Relaxed point defects in MgInPSe (R3m)

Each is one defect in a periodic cell, named by the atoms that it adds and removes. Nearby atoms may have rearranged, and its site needn't be the most stable one. Unless it was free, the lattice is the bulk crystal's, which may come from another functional.

One interstitial P atom (In12Mg12P13Se12, charge -1), loosely relaxed in r2SCAN+rVV10:
49
Lattice="-8.3514 2.4109 -6.8727 -2.0879 -8.438 -6.8727 -10.4393 1.2054 6.8727" pbc="T T T"
P -10.471 -5.985 -11.252
In -10.431 -3.56 -10.478
P -13.741 -3.056 -8.326
Se -4.181 -7.106 -7.848
Se -10.241 -3.573 -7.82
Se -6.197 -3.613 -7.849
Se -8.356 0.044 -7.806
Mg -12.467 -4.702 -6.977
Mg -10.466 -1.171 -6.958
Mg -2.208 -8.406 -6.904
Mg -8.249 -4.807 -6.917
Mg -6.335 -1.253 -6.905
Mg -17.182 -5.048 -6.768
Se -15.082 -3.828 -6.624
P -4.088 -4.728 -4.524
P -12.483 -4.773 -4.423
P -8.358 -4.805 -4.41
P -18.769 -1.167 -4.407
P -6.284 -1.193 -4.383
P -14.587 -1.117 -4.423
P -10.42 -1.149 -4.429
P -12.552 2.463 -4.406
P -16.846 -4.859 -4.245
In -6.217 -5.956 -3.697
In -14.619 -5.943 -3.683
In -16.667 -2.386 -3.683
In -12.507 -2.354 -3.669
In -10.443 -5.993 -3.62
In -8.367 -2.408 -3.62
In -4.162 -2.367 -3.608
In -14.624 1.255 -3.612
In -10.478 1.257 -3.616
In -6.379 1.177 -3.484
Se -12.412 -2.297 -0.995
Se -10.592 -5.989 -0.946
Se -8.327 -2.389 -0.944
Se -4.078 -2.185 -0.948
Se -14.695 1.128 -0.939
Se -10.448 1.292 -0.941
Se -6.342 1.208 -0.837
Mg -14.48 -3.492 -0.135
Mg -6.171 -3.539 -0.105
Mg -10.396 -3.593 -0.047
Mg -8.434 -0.001 -0.013
Mg -12.521 0.094 -0.044
Mg -4.152 0.156 -0.04
P -8.373 0.031 2.498
P -12.522 0.066 2.467
In -10.457 -1.171 3.261

One interstitial P atom (In12Mg12P13Se12, charge -3), relaxed in r2SCAN+rVV10:
49
Lattice="-8.3514 2.4109 -6.8727 -2.0879 -8.438 -6.8727 -10.4393 1.2054 6.8727" pbc="T T T"
P -10.42 -6.016 -11.35
In -10.471 -3.644 -10.433
Se -14.704 -3.747 -7.761
Se -10.422 -3.524 -7.731
Se -6.27 -3.619 -7.614
Se -4.081 -6.73 -7.526
Se -7.865 -0.172 -7.516
Mg -10.368 -0.912 -7.063
Mg -12.509 -4.776 -6.88
Mg -16.786 -4.916 -6.809
Mg -8.377 -4.834 -6.84
Mg -14.967 -1.409 -6.751
P -10.431 -1.231 -4.48
P -12.542 2.429 -4.48
P -12.597 -4.938 -4.366
P -16.685 -4.888 -4.271
P -8.361 -4.828 -4.321
P -14.743 -1.283 -4.262
P -18.839 -1.158 -4.27
P -4.167 -4.677 -4.129
P -6.134 -1.271 -4.127
In -10.429 1.209 -3.756
In -12.552 -2.481 -3.732
In -14.686 1.215 -3.736
In -10.453 -6.039 -3.561
In -6.236 -6.035 -3.591
In -8.344 -2.384 -3.591
In -6.303 1.191 -3.561
In -14.639 -6.36 -3.497
In -16.802 -2.469 -3.417
In -3.947 -2.279 -3.223
P -2.094 -1.216 -1.809
Se -12.468 -2.364 -1.073
Se -14.543 1.233 -1.077
Se -10.226 1.33 -1.093
Se -10.482 -6.051 -0.871
Se -8.509 -2.424 -0.888
Se -6.176 1.178 -0.859
Mg -12.348 0.103 -0.516
Se -4.565 -2.632 -0.431
Mg -3.886 -0.08 -0.192
Mg -0.184 -0.108 -0.198
Mg -8.304 -0.007 -0.01
Mg -10.562 -3.641 0.065
Mg -14.499 -3.248 0.246
Mg -16.319 -0.083 0.249
P -12.622 -0.056 1.856
P -8.486 -0.006 2.503
In -10.737 -1.063 3.378

One interstitial P atom (In12Mg12P13Se12, charge +2, atomic moments summing to 0.5 μB), relaxed in r2SCAN+rVV10:
49
Lattice="-8.3514 2.4109 -6.8727 -2.0879 -8.438 -6.8727 -10.4393 1.2054 6.8727" pbc="T T T"
P -10.402 -6.009 -11.168
In -10.491 -3.577 -10.316
Se -6.282 -3.628 -7.895
Se -4.117 -7.194 -7.691
Se -14.619 -3.764 -7.723
Se -10.432 -3.603 -7.675
Se -8.288 0.03 -7.691
Mg -8.291 -4.786 -6.894
Mg -4.256 -4.766 -6.878
Mg -6.255 -1.303 -6.879
Mg -10.397 -1.167 -6.913
Mg -16.713 -4.949 -6.839
Mg -20.828 -4.794 -6.82
Mg -12.491 -4.843 -6.797
P -14.75 -1.289 -4.599
P -10.678 -1.097 -4.417
P -12.55 2.143 -4.418
P -16.695 -4.952 -4.324
P -12.418 -4.769 -4.29
P -8.132 -4.699 -4.307
P -4.378 -4.702 -4.299
P -6.258 -1.445 -4.3
P -18.894 -1.139 -4.324
In -16.821 -2.484 -3.706
In -12.714 -2.375 -3.575
In -14.672 1.017 -3.576
In -6.3 -6.472 -3.462
In -14.511 -5.92 -3.478
P -6.281 -3.625 -3.467
In -8.754 -2.225 -3.456
In -3.787 -2.191 -3.548
In -10.374 1.242 -3.514
In -10.358 -5.985 -3.406
In -6.254 1.136 -3.442
Se -12.612 -2.378 -0.908
Se -4.099 -2.368 -0.943
Se -14.627 1.112 -0.907
Se -10.397 1.228 -0.887
Se -10.375 -5.991 -0.779
Se -8.477 -2.342 -0.846
Se -6.248 1.204 -0.801
Mg -6.289 -3.635 -0.386
Mg -12.485 0.023 -0.051
Mg -10.552 -3.563 0.034
Mg -4.12 0.014 -0.041
Mg -8.351 0.042 0.078
P -12.25 0.156 2.466
P -8.247 0.062 2.584
In -10.29 -1.173 3.393

One interstitial P atom (In12Mg12P13Se12, charge -2, atomic moments summing to 0.5 μB), loosely relaxed in r2SCAN+rVV10:
49
Lattice="-8.3514 2.4109 -6.8727 -2.0879 -8.438 -6.8727 -10.4393 1.2054 6.8727" pbc="T T T"
P -10.427 -6.021 -11.361
In -10.469 -3.658 -10.434
Se -14.693 -3.722 -7.76
Se -10.418 -3.542 -7.747
Se -4.094 -6.789 -7.564
Se -6.27 -3.62 -7.624
Se -7.923 -0.152 -7.562
Mg -10.372 -0.976 -7.088
Mg -12.511 -4.762 -6.874
Mg -16.774 -4.895 -6.822
Mg -8.375 -4.834 -6.841
Mg -14.942 -1.393 -6.73
P -10.436 -1.223 -4.482
P -12.537 2.42 -4.479
P -12.581 -4.898 -4.355
P -16.711 -4.863 -4.289
P -8.366 -4.83 -4.325
P -18.829 -1.194 -4.287
P -4.179 -4.723 -4.158
P -14.726 -1.27 -4.243
P -6.178 -1.258 -4.155
In -12.54 -2.448 -3.687
In -14.652 1.213 -3.686
In -10.429 1.208 -3.738
In -6.257 -6.051 -3.589
In -10.454 -6.036 -3.562
In -8.368 -2.395 -3.587
In -6.313 1.199 -3.561
In -14.649 -6.219 -3.511
In -16.784 -2.46 -3.416
In -4.09 -2.363 -3.207
P -2.141 -1.239 -2.016
Se -10.212 1.336 -1.069
Se -12.471 -2.336 -1.009
Se -14.521 1.216 -1.008
Se -10.474 -6.047 -0.882
Se -8.485 -2.424 -0.887
Se -6.189 1.187 -0.873
Se -4.522 -2.61 -0.433
Mg -12.307 0.126 -0.422
Mg -3.945 -0.057 -0.213
Mg -8.292 -0.016 0.002
Mg -10.54 -3.641 0.052
Mg -14.515 -3.289 0.223
Mg -16.367 -0.078 0.228
P -12.605 -0.046 1.993
P -8.444 -0.01 2.52
In -10.62 -1.141 3.365
Mg -10.586 1.119 6.659

One interstitial In atom (In13Mg12P12Se12, charge +3), loosely relaxed in r2SCAN+rVV10:
49
Lattice="-8.3514 2.4109 -6.8727 -2.0879 -8.438 -6.8727 -10.4393 1.2054 6.8727" pbc="T T T"
P -10.484 -6.053 -11.281
In -10.332 -3.693 -10.448
Se -4.167 -7.259 -7.793
Se -10.495 -3.592 -7.816
Se -6.286 -3.632 -7.781
Se -8.368 0.018 -7.793
Se -14.622 -3.61 -7.679
Mg -8.514 -4.917 -6.96
Mg -16.716 -4.841 -6.893
Mg -12.53 -4.841 -6.884
Mg -14.591 -1.191 -6.863
Mg -10.406 -1.207 -6.88
In -6.273 -3.623 -5.172
P -16.684 -4.848 -4.373
P -12.518 -4.788 -4.373
P -18.805 -1.175 -4.376
P -10.489 -1.184 -4.369
P -12.535 2.358 -4.369
P -8.336 -4.811 -4.321
P -4.204 -4.812 -4.306
P -14.601 -1.199 -4.348
P -6.266 -1.234 -4.307
In -16.704 -2.41 -3.793
In -14.579 -6.01 -3.573
In -12.54 -2.409 -3.552
In -14.619 1.19 -3.552
In -6.277 1.335 -3.574
In -10.567 -6.102 -3.536
In -10.462 1.193 -3.529
In -6.274 -6.213 -3.386
In -8.517 -2.323 -3.39
In -4.005 -2.315 -3.397
Se -10.421 -6.018 -0.911
Se -12.501 -2.381 -0.904
Se -6.271 1.142 -0.943
Se -14.576 1.213 -0.904
Se -10.431 1.21 -0.896
Se -8.349 -2.422 -0.809
Se -4.151 -2.397 -0.815
Mg -12.512 -7.225 -0.059
Mg -14.479 -3.69 -0.088
Mg -16.697 0.153 -0.086
Mg -10.463 -3.62 -0.024
Mg -12.508 0.01 -0.02
Mg -8.371 0.004 -0.012
Mg -4.159 0.029 -0.007
P -12.468 0.034 2.493
P -8.318 -0.01 2.499
In -10.407 -1.182 3.3

One interstitial In atom (In13Mg12P12Se12, charge +1), relaxed in r2SCAN+rVV10:
49
Lattice="-8.3514 2.4109 -6.8727 -2.0879 -8.438 -6.8727 -10.4393 1.2054 6.8727" pbc="T T T"
P -10.418 -6.016 -11.273
In -10.421 -3.619 -10.453
Se -4.197 -7.356 -7.838
Se -6.333 -3.658 -7.796
Se -14.617 -3.618 -7.758
Se -10.432 -3.6 -7.787
Se -8.461 0.038 -7.837
Mg -4.188 -5.033 -6.944
Mg -16.717 -4.798 -6.901
Mg -12.511 -4.777 -6.893
Mg -8.398 -4.848 -6.872
Mg -6.443 -1.112 -6.935
Mg -14.714 -1.264 -6.796
Mg -10.406 -1.255 -6.815
P -16.707 -4.82 -4.386
P -12.519 -4.829 -4.383
P -8.351 -4.821 -4.355
P -18.791 -1.212 -4.386
P -4.178 -4.79 -4.291
P -14.631 -1.216 -4.302
P -10.407 -1.206 -4.322
P -6.238 -1.224 -4.287
P -12.513 2.44 -4.32
In -14.615 -6.012 -3.644
In -10.437 -6.026 -3.588
In -16.726 -2.425 -3.58
In -12.515 -2.419 -3.625
In -14.615 1.218 -3.621
In -10.411 1.222 -3.629
In -6.255 1.222 -3.579
In -6.279 -6.014 -3.541
In -8.35 -2.43 -3.536
In -4.17 -2.407 -3.133
Se -12.488 -2.435 -0.956
Se -14.613 1.251 -0.953
Se -10.304 1.281 -0.958
Se -10.452 -6.034 -0.925
Se -8.354 -2.411 -0.88
Se -6.244 1.204 -0.913
Se -4.214 -2.435 -0.591
Mg -12.331 0.114 -0.126
Mg -12.512 -7.226 -0.032
Mg -10.425 -3.64 -0.028
Mg -8.302 -0.008 -0.017
Mg -4.203 0.049 0.06
In -14.595 -1.203 0.874
P -12.554 -0.017 2.518
P -8.351 0.01 2.493
In -10.424 -1.215 3.231

One interstitial In atom (In13Mg12P12Se12, charge +2, atomic moments summing to 0.6 μB), relaxed in r2SCAN+rVV10:
49
Lattice="-8.3514 2.4109 -6.8727 -2.0879 -8.438 -6.8727 -10.4393 1.2054 6.8727" pbc="T T T"
P -10.481 -6.051 -11.256
In -10.342 -3.676 -10.428
Se -6.272 -3.623 -7.92
Se -4.177 -7.251 -7.785
Se -10.476 -3.606 -7.776
Se -8.367 0.006 -7.786
Se -14.62 -3.615 -7.689
Mg -8.466 -4.891 -6.931
Mg -16.723 -4.845 -6.898
Mg -12.528 -4.843 -6.866
Mg -10.406 -1.215 -6.868
In -6.281 -3.627 -5.218
P -16.692 -4.839 -4.39
P -12.536 -4.805 -4.357
P -18.801 -1.185 -4.391
P -14.578 -1.184 -4.397
P -10.475 -1.189 -4.357
P -12.53 2.372 -4.358
P -8.387 -4.842 -4.284
P -4.15 -4.822 -4.292
P -6.249 -1.184 -4.295
In -16.679 -2.395 -3.788
In -14.607 -6.004 -3.574
In -12.541 -2.412 -3.573
In -14.624 1.194 -3.574
In -6.267 1.317 -3.556
In -10.556 -6.094 -3.51
In -10.455 1.197 -3.531
In -6.264 -6.175 -3.412
In -8.48 -2.336 -3.414
In -4.021 -2.325 -3.43
Se -10.454 -6.036 -0.871
Se -12.512 -2.383 -0.916
Se -14.581 1.205 -0.917
Se -10.437 1.206 -0.887
Se -6.273 1.164 -0.904
Se -8.353 -2.419 -0.818
Se -4.134 -2.389 -0.832
Mg -14.51 -3.669 -0.083
Mg -16.694 0.116 -0.085
Mg -10.47 -3.623 -0.027
Mg -6.228 -3.597 -0.024
Mg -12.516 0.006 -0.011
Mg -8.371 0.006 0.005
Mg -4.166 0.031 0.004
P -12.469 0.036 2.503
P -8.342 -0.015 2.515
In -10.417 -1.207 3.298
Mg -10.451 1.197 6.847

Se in place of one Mg atom (In12Mg11P12Se13, charge -2), loosely relaxed in r2SCAN+rVV10:
48
Lattice="-8.3514 2.4109 -6.8727 -2.0879 -8.438 -6.8727 -10.4393 1.2054 6.8727" pbc="T T T"
Se -10.083 -5.395 -12.594
P -10.474 -5.992 -10.427
In -10.399 -3.456 -10.421
Se -4.133 -7.332 -7.943
Se -14.65 -3.648 -7.813
Se -6.179 -3.643 -7.808
Se -8.333 0.157 -7.75
Se -10.408 -3.474 -7.653
Mg -16.848 -4.815 -6.997
Mg -12.506 -4.774 -6.96
Mg -8.313 -4.79 -6.987
Mg -4.104 -5.033 -6.92
Mg -10.359 -1.05 -6.877
P -16.772 -4.789 -4.466
P -12.57 -4.831 -4.466
P -8.294 -4.765 -4.482
P -4.197 -4.817 -4.374
P -14.618 -1.206 -4.401
P -6.285 -1.178 -4.402
P -12.523 2.4 -4.379
P -10.463 -1.181 -4.344
P -18.747 -1.093 -4.345
In -10.4 -5.955 -3.739
In -14.701 -6.007 -3.639
In -6.284 -6.028 -3.605
In -12.54 -2.456 -3.632
In -16.714 -2.403 -3.598
In -8.363 -2.398 -3.594
In -4.201 -2.398 -3.607
In -14.649 1.221 -3.638
In -6.216 1.186 -3.491
In -10.54 1.162 -3.428
Se -10.394 -5.996 -1.187
Se -12.532 -2.472 -0.943
Se -8.405 -2.452 -0.924
Se -4.21 -2.435 -0.918
Se -14.632 1.173 -0.949
Se -10.511 1.168 -0.763
Se -6.206 1.158 -0.78
Mg -6.299 -3.64 -0.052
Mg -16.79 0.016 -0.092
Mg -10.514 -3.796 0.009
Mg -12.608 -0.093 -0.003
Mg -8.355 -0.048 -0.041
Mg -4.049 -0.004 -0.047
P -12.555 -0.015 2.487
P -8.365 0.029 2.453
In -10.434 -1.119 3.404

Se in place of one Mg atom (In12Mg11P12Se13, charge -4), loosely relaxed in r2SCAN+rVV10:
48
Lattice="-8.3514 2.4109 -6.8727 -2.0879 -8.438 -6.8727 -10.4393 1.2054 6.8727" pbc="T T T"
Se -9.894 -5.278 -12.591
P -10.441 -5.474 -10.385
In -10.382 -2.676 -9.765
Se -6.268 -3.62 -7.885
Se -4.229 -7.359 -7.838
Se -14.622 -3.686 -7.803
Se -8.332 0.135 -7.775
Mg -10.378 -1.261 -7.143
Mg -4.234 -4.982 -7.003
Mg -16.805 -4.865 -6.995
Se -10.46 -3.828 -6.959
Mg -8.245 -4.948 -6.935
Mg -6.374 -1.189 -6.949
Mg -12.644 -4.964 -6.817
P -16.731 -4.789 -4.466
P -4.183 -4.821 -4.498
P -10.373 -1.049 -4.484
P -8.198 -4.76 -4.44
P -14.555 -1.192 -4.434
P -18.672 -1.059 -4.441
P -6.284 -1.073 -4.403
P -12.49 2.407 -4.369
P -12.636 -4.846 -4.332
In -10.364 -5.914 -3.87
In -16.694 -2.36 -3.71
In -12.425 -2.388 -3.704
In -14.609 1.226 -3.651
In -6.199 -6.011 -3.627
In -8.343 -2.356 -3.642
In -4.221 -2.425 -3.65
In -6.365 1.383 -3.631
In -14.74 -6.047 -3.53
In -10.331 1.336 -3.534
Se -10.326 -6.162 -1.318
Se -8.54 -2.573 -0.971
Se -12.56 -2.535 -0.993
Se -14.615 1.109 -0.951
Se -4.288 -2.473 -0.933
Se -6.266 1.071 -0.861
Se -10.51 1.073 -0.841
Mg -6.385 -3.653 -0.084
Mg -8.377 -0.174 -0.089
Mg -12.584 -0.171 -0.004
Mg -4.156 -0.068 -0.029
Mg -10.764 -4.125 0.087
P -8.306 0.049 2.389
P -12.529 -0.02 2.493
In -10.358 -1.127 3.362

Se in place of one Mg atom (In12Mg11P12Se13, charge +1, atomic moments summing to 0.6 μB), loosely relaxed in r2SCAN+rVV10:
48
Lattice="-8.3514 2.4109 -6.8727 -2.0879 -8.438 -6.8727 -10.4393 1.2054 6.8727" pbc="T T T"
P -10.44 -5.976 -11.163
In -10.442 -3.491 -10.392
Se -4.398 -7.233 -7.755
Se -14.554 -3.638 -7.768
Se -6.278 -3.598 -7.763
Se -8.377 0.037 -7.77
Se -10.426 -3.613 -7.749
Mg -12.493 -4.849 -6.859
Mg -8.339 -4.821 -6.866
Mg -4.197 -4.804 -6.885
Mg -14.631 -1.237 -6.882
Mg -10.458 -1.183 -6.903
Mg -16.552 -4.916 -6.836
Se -2.081 -8.01 -6.575
P -4.195 -4.828 -4.368
P -14.613 -1.224 -4.36
P -10.44 -1.247 -4.383
P -6.283 -1.241 -4.391
P -12.573 2.413 -4.375
P -12.513 -4.86 -4.326
P -16.665 -4.824 -4.327
P -8.348 -4.84 -4.334
P -18.77 -1.193 -4.334
In -14.594 -6.079 -3.576
In -10.423 -6.059 -3.561
In -6.261 -6.04 -3.554
In -12.537 -2.437 -3.58
In -8.358 -2.428 -3.558
In -4.179 -2.414 -3.599
In -10.542 1.141 -3.627
In -6.183 1.136 -3.613
In -14.632 1.179 -3.564
In -16.693 -2.41 -3.548
Se -10.449 1.206 -0.959
Se -6.34 1.233 -0.955
Se -10.199 -5.997 -0.856
Se -12.519 -2.467 -0.907
Se -8.337 -2.398 -0.899
Se -4.212 -2.445 -0.93
Se -14.602 1.158 -0.899
Mg -10.41 -3.579 0.02
Mg -4.346 -0.075 -0.008
Mg -16.729 0.025 -0.036
Mg -12.51 -0.047 -0.042
Mg -8.388 0.004 -0.017
P -12.525 -0.026 2.485
P -8.351 -0.009 2.51
In -10.436 -1.187 3.317

Se in place of one Mg atom (In12Mg11P12Se13, charge -1, atomic moments summing to 0.6 μB), loosely relaxed in r2SCAN+rVV10:
48
Lattice="-8.3514 2.4109 -6.8727 -2.0879 -8.438 -6.8727 -10.4393 1.2054 6.8727" pbc="T T T"
Se -10.358 -5.406 -12.87
P -10.457 -5.924 -10.673
In -10.428 -3.424 -10.267
Se -4.25 -7.261 -7.887
Se -14.592 -3.63 -7.791
Se -6.197 -3.623 -7.79
Se -8.348 0.103 -7.817
Se -10.409 -3.512 -7.6
Mg -16.718 -4.837 -6.963
Mg -12.505 -4.8 -6.892
Mg -8.294 -4.796 -6.93
Mg -10.371 -1.054 -6.893
P -16.726 -4.813 -4.433
P -12.538 -4.84 -4.395
P -8.316 -4.808 -4.421
P -4.179 -4.808 -4.351
P -18.779 -1.188 -4.37
P -14.619 -1.211 -4.39
P -10.446 -1.181 -4.36
P -6.292 -1.196 -4.412
P -12.531 2.414 -4.373
In -10.41 -6.024 -3.659
In -14.646 -6.042 -3.624
In -6.263 -6.021 -3.582
In -16.707 -2.417 -3.584
In -12.533 -2.435 -3.62
In -8.363 -2.415 -3.591
In -4.194 -2.384 -3.609
In -14.637 1.208 -3.611
In -10.521 1.172 -3.484
In -6.208 1.171 -3.543
Se -10.314 -6.005 -1.071
Se -12.522 -2.45 -0.941
Se -8.381 -2.428 -0.921
Se -4.209 -2.419 -0.923
Se -14.62 1.173 -0.935
Se -6.266 1.198 -0.864
Se -10.482 1.194 -0.828
Mg -16.791 0.032 -0.099
Mg -14.56 -3.732 -0.022
Mg -10.478 -3.72 -0.028
Mg -6.287 -3.627 -0.038
Mg -12.573 -0.063 -0.02
Mg -8.363 -0.029 -0.036
Mg -4.154 -0.009 -0.033
P -12.532 -0.023 2.479
P -8.363 -0.007 2.463
In -10.435 -1.203 3.349

Se in place of one In atom (In11Mg12P12Se13, charge +3), relaxed in r2SCAN+rVV10:
48
Lattice="-8.3514 2.4109 -6.8727 -2.0879 -8.438 -6.8727 -10.4393 1.2054 6.8727" pbc="T T T"
P -10.369 -5.997 -11.261
In -10.451 -3.592 -10.455
Se -4.156 -7.226 -7.787
Se -10.426 -3.595 -7.784
Se -8.33 0.003 -7.791
Se -14.568 -3.616 -7.69
Se -6.31 -3.648 -7.714
Mg -12.446 -4.865 -6.965
Mg -16.635 -4.863 -6.888
Mg -8.408 -4.859 -6.917
Mg -4.218 -4.837 -6.871
Mg -14.583 -1.184 -6.857
Mg -10.427 -1.191 -6.915
Mg -6.293 -1.242 -6.869
P -16.672 -4.823 -4.37
P -18.774 -1.19 -4.374
P -10.438 -1.181 -4.383
P -12.496 2.393 -4.376
P -12.4 -4.886 -4.317
P -8.459 -4.892 -4.253
P -4.238 -4.834 -4.344
P -6.3 -1.266 -4.341
P -14.668 -1.236 -4.326
Se -10.434 -6.029 -3.604
In -10.37 1.235 -3.602
In -6.237 1.17 -3.58
In -14.629 -6.113 -3.541
In -6.227 -6.127 -3.466
In -16.747 -2.442 -3.495
In -4.207 -2.438 -3.53
In -12.497 -2.319 -3.511
In -8.419 -2.34 -3.47
In -14.509 1.18 -3.505
Se -10.409 -6.009 -0.977
Se -12.566 -2.434 -0.888
Se -4.165 -2.407 -0.883
Se -14.654 1.186 -0.883
Se -10.469 1.187 -0.928
Se -6.231 1.199 -0.91
Se -8.33 -2.368 -0.818
Mg -8.346 0.095 -0.094
Mg -10.445 -3.537 -0.021
Mg -12.552 -0.015 -0.04
Mg -4.152 -0.002 -0.034
Mg -0.024 -0.021 -0.03
P -12.571 -0.031 2.478
P -8.334 0.145 2.559
In -10.513 -1.185 3.326

Se in place of one In atom (In11Mg12P12Se13, charge +1), relaxed in r2SCAN+rVV10:
48
Lattice="-8.3514 2.4109 -6.8727 -2.0879 -8.438 -6.8727 -10.4393 1.2054 6.8727" pbc="T T T"
Mg -10.409 -6.014 -13.645
P -10.415 -6.017 -11.143
In -10.439 -3.571 -10.468
Se -14.621 -3.628 -7.762
Se -10.442 -3.577 -7.795
Se -6.276 -3.627 -7.754
Se -4.13 -7.256 -7.738
Se -8.346 0.044 -7.739
Mg -12.497 -4.836 -6.996
Mg -8.385 -4.845 -7.004
Mg -4.192 -4.839 -6.886
Mg -10.435 -1.18 -6.897
Mg -6.283 -1.217 -6.886
Mg -16.685 -4.839 -6.811
P -12.404 -4.891 -4.437
P -8.452 -4.885 -4.447
P -4.234 -4.831 -4.361
P -6.297 -1.256 -4.362
P -10.449 -1.189 -4.373
P -12.515 2.388 -4.371
P -16.609 -4.852 -4.302
P -14.637 -1.223 -4.349
P -18.765 -1.115 -4.301
In -6.295 -6.08 -3.551
Se -10.414 -6.017 -3.604
In -16.729 -2.432 -3.556
In -8.409 -2.417 -3.552
In -4.197 -2.427 -3.558
In -6.221 1.177 -3.594
In -14.542 -6.087 -3.51
In -12.5 -2.398 -3.548
In -14.589 1.215 -3.548
In -10.419 1.214 -3.549
Se -12.534 -2.44 -0.893
Se -8.36 -2.418 -0.89
Se -4.186 -2.42 -0.894
Se -14.639 1.206 -0.893
Se -10.479 1.178 -0.893
Se -6.229 1.177 -0.92
Se -10.415 -6.018 -0.564
Mg -8.346 0.026 -0.124
Mg -6.268 -3.623 -0.009
Mg -12.566 -0.028 -0.023
Mg -4.147 -0.013 -0.023
Mg -10.439 -3.601 0.062
P -8.348 0.133 2.434
P -12.551 -0.017 2.502
In -10.453 -1.119 3.362

Se in place of one In atom (In11Mg12P12Se13, charge +2, atomic moments summing to 0.6 μB), relaxed in r2SCAN+rVV10:
48
Lattice="-8.3514 2.4109 -6.8727 -2.0879 -8.438 -6.8727 -10.4393 1.2054 6.8727" pbc="T T T"
P -10.388 -6.003 -11.204
In -10.453 -3.578 -10.461
Se -4.145 -7.238 -7.767
Se -10.433 -3.586 -7.793
Se -8.337 0.021 -7.768
Se -14.59 -3.622 -7.729
Se -6.294 -3.638 -7.734
Mg -12.467 -4.851 -6.98
Mg -8.399 -4.853 -6.958
Mg -4.205 -4.836 -6.877
Mg -14.599 -1.198 -6.872
Mg -10.43 -1.187 -6.907
Mg -6.286 -1.23 -6.877
Mg -16.64 -4.863 -6.843
Mg -8.362 2.399 -6.837
P -12.399 -4.888 -4.386
P -8.472 -4.897 -4.355
P -4.243 -4.833 -4.352
P -6.301 -1.265 -4.353
P -10.442 -1.186 -4.379
P -12.506 2.391 -4.378
P -16.644 -4.84 -4.332
P -18.772 -1.153 -4.333
P -14.652 -1.23 -4.34
Se -10.431 -6.027 -3.591
In -10.395 1.225 -3.584
In -6.231 1.167 -3.587
In -14.582 -6.097 -3.53
In -6.27 -6.102 -3.511
In -16.738 -2.435 -3.524
In -12.497 -2.362 -3.533
In -8.415 -2.385 -3.512
In -4.202 -2.432 -3.547
In -14.551 1.2 -3.531
Se -12.551 -2.435 -0.893
Se -8.342 -2.391 -0.857
Se -4.173 -2.413 -0.891
Se -14.644 1.193 -0.891
Se -10.469 1.184 -0.92
Se -6.229 1.19 -0.919
Se -10.406 -6.011 -0.7
Mg -8.343 0.063 -0.107
Mg -10.441 -3.546 0.029
Mg -12.553 -0.018 -0.035
Mg -4.15 -0.007 -0.032
P -12.562 -0.022 2.488
P -8.341 0.138 2.487
In -10.482 -1.148 3.341

P in place of one Mg atom (In12Mg11P13Se12, charge +3), relaxed in r2SCAN+rVV10:
48
Lattice="-8.3514 2.4109 -6.8727 -2.0879 -8.438 -6.8727 -10.4393 1.2054 6.8727" pbc="T T T"
P -10.439 -6.022 -13.603
P -10.425 -6.023 -11.421
In -10.465 -3.495 -10.484
Se -10.421 -3.611 -7.833
Se -14.69 -3.624 -7.738
Se -6.278 -3.626 -7.715
Se -3.906 -7.372 -7.633
Se -8.335 0.308 -7.629
Mg -12.539 -4.795 -6.942
Mg -14.628 -1.212 -6.868
Mg -10.506 -1.216 -6.871
Mg -16.679 -4.898 -6.769
Mg -8.38 -4.839 -6.844
P -12.52 -4.787 -4.393
P -10.428 -1.25 -4.381
P -12.561 2.442 -4.379
P -16.663 -4.801 -4.256
P -8.384 -4.841 -4.298
P -4.24 -4.827 -4.337
P -6.301 -1.259 -4.339
P -18.756 -1.179 -4.256
P -14.611 -1.203 -4.348
In -14.545 -6.061 -3.707
In -10.487 -6.055 -3.688
In -10.552 1.14 -3.662
In -12.534 -2.391 -3.567
In -4.195 -2.422 -3.567
In -6.168 1.12 -3.611
In -14.6 1.189 -3.565
In -6.305 -6.039 -3.511
In -16.66 -2.384 -3.498
In -8.383 -2.442 -3.513
Se -10.369 1.243 -1.01
Se -6.248 1.218 -0.958
Se -8.398 -2.475 -0.866
Se -12.521 -2.403 -0.901
Se -4.187 -2.419 -0.915
Se -14.605 1.209 -0.898
Se -10.684 -6.169 -0.722
Mg -12.466 0.036 -0.081
Mg -8.332 -0.026 -0.068
Mg -4.217 -0.054 0.003
Mg -16.615 -0.011 0.049
Mg -10.497 -3.556 0.104
Mg -14.579 -3.535 0.05
P -12.558 -0.018 2.472
P -8.318 -0.011 2.481
In -10.434 -1.126 3.171

P in place of one In atom (In11Mg12P13Se12, charge +1, atomic moments summing to 0.6 μB), relaxed in r2SCAN+rVV10:
48
Lattice="-8.3514 2.4109 -6.8727 -2.0879 -8.438 -6.8727 -10.4393 1.2054 6.8727" pbc="T T T"
P -10.383 -5.998 -11.201
In -10.448 -3.564 -10.462
Se -4.131 -7.245 -7.761
Se -10.44 -3.584 -7.787
Se -8.338 0.039 -7.763
Se -14.597 -3.633 -7.726
Se -6.31 -3.645 -7.736
Mg -12.471 -4.853 -6.93
Mg -8.413 -4.86 -6.915
Mg -4.209 -4.836 -6.878
Mg -14.612 -1.208 -6.862
Mg -10.427 -1.179 -6.9
Mg -6.29 -1.23 -6.877
Mg -20.826 -4.796 -6.844
Mg -16.696 -4.83 -6.849
P -12.278 -4.958 -4.357
P -10.443 -1.191 -4.372
P -12.509 2.392 -4.37
P -8.581 -4.959 -4.333
P -16.615 -4.853 -4.329
P -4.26 -4.843 -4.349
P -6.319 -1.273 -4.348
P -14.638 -1.224 -4.327
P -18.769 -1.12 -4.331
P -10.424 -6.025 -3.623
In -4.203 -2.432 -3.561
In -10.392 1.226 -3.579
In -6.22 1.166 -3.588
In -14.517 -6.079 -3.541
In -6.331 -6.084 -3.524
In -16.74 -2.436 -3.546
In -12.489 -2.42 -3.549
In -8.43 -2.448 -3.525
In -14.598 1.234 -3.548
Se -10.403 -6.011 -0.86
Se -12.544 -2.442 -0.889
Se -8.353 -2.394 -0.854
Se -4.181 -2.416 -0.894
Se -14.647 1.2 -0.889
Se -10.464 1.186 -0.914
Se -6.231 1.184 -0.914
Mg -8.345 0.058 -0.058
Mg -10.439 -3.613 0.023
Mg -12.555 -0.019 -0.036
Mg -4.144 -0.007 -0.025
P -12.555 -0.018 2.491
P -8.341 0.275 2.515
In -10.434 -1.101 3.329
